Computed properties of TaNbInGe (P-3m1)

This crystal was derived from HfNbInC (P-3m1; itself a constructed crystal) by replacing Hf by Ta, then replacing C by Ge.

PBEsol: plane-wave DFT (our DFT code), gave the structure
HSE06: hybrid DFT (our DFT code), relaxed for itself

Computing times, on virtual CPUs of a shared AMD EPYC server
Method | k-points | One run
PBEsol (our DFT code) | 13×13×3 | 53 s on 1 CPU
MGGAC (VASP) | 13×13×3 | not given
HSE06 (our DFT code) | 11×11×3 | 98 s on 8 CPUs
One run is the wall time to compute the 8-atom cell from scratch, at fixed geometry with those k-points, plus any analysis of its bands, orbitals and charges, which differs between methods.

HSE06 tends to make a metal's bands too wide and its moments too large, so a GGA is often nearer to measurement. The density of states is a broadened average over interpolated bands, and can be 20% or more from the value at the Fermi level itself.

Method | Formation energy (eV/atom) | Volume per atom (Å³) | Density of states at E_F (states/eV per atom) | Highest phonon at Γ (cm⁻¹)
PBEsol | 0.113 | 18.87 | 0.71 | 308
HSE06 | 0.099 | 19.41 | 0.56 | 310

It has no band gap in PBEsol, and the states at the Fermi level are mainly Nb d and Ta d. It has none in HSE06 either. r2SCAN in our DFT code has no result, as it relaxes the crystal to another structure. The machine-learned potential MACE-MPA-0 has no result, as it relaxes the crystal to another structure.

At 0 K, PBEsol finds it unstable against strain, though HSE06 finds no imaginary vibration at the zone centre. In PBEsol it is unstable against its elements.

Trigonal, P-3m1 (No. 164), with a = 3.328 Å, c = 15.737 Å
Ge 1a (0, 0, 0), 1b (0, 0, 1/2)
Nb 2d (1/3, 2/3, 0.3943)
In 2d (2/3, 1/3, 0.2503)
Ta 2d (1/3, 2/3, 0.1057)